Relaxed structures: R-3m GeSb2Te4(0001) on Fd-3m C(111)

1 cell of GeSb2Te4(0001) on 3 of C(111), with [11-20] along [1-21]; the film is strained by +2.3% and +2.3% in the plane and −2.6% along its normal. The learned potential PET-MAD placed the film on the substrate, for up to three pairs of terminations. DFT then relaxed up to 6 Å on each side of the interface, with the rest of the substrate held and the rest of the film rigid, and the same atoms of each slab alone.

The strained slab of R-3m GeSb2Te4(0001) alone (2 Ge, 4 Sb and 8 Te atoms), relaxed in r2SCAN+rVV10:
14
Lattice="0 4.3586 0 -3.7747 -2.1793 0 0 0 38.4" pbc="T T F"
Te -3.689 0.755 7.235
Sb -1.196 0.718 8.893
Te -2.428 2.935 10.853
Ge -3.702 0.733 12.508
Te -1.185 0.731 14.163
Sb -2.444 2.911 16.125
Te -3.7 0.732 17.777
Te -1.183 0.729 20.613
Sb -2.442 2.913 22.27
Te -3.701 0.73 24.232
Ge -1.186 0.733 25.893
Te -2.441 2.912 27.52
Sb -3.697 0.733 29.493
Te -1.181 0.73 31.146
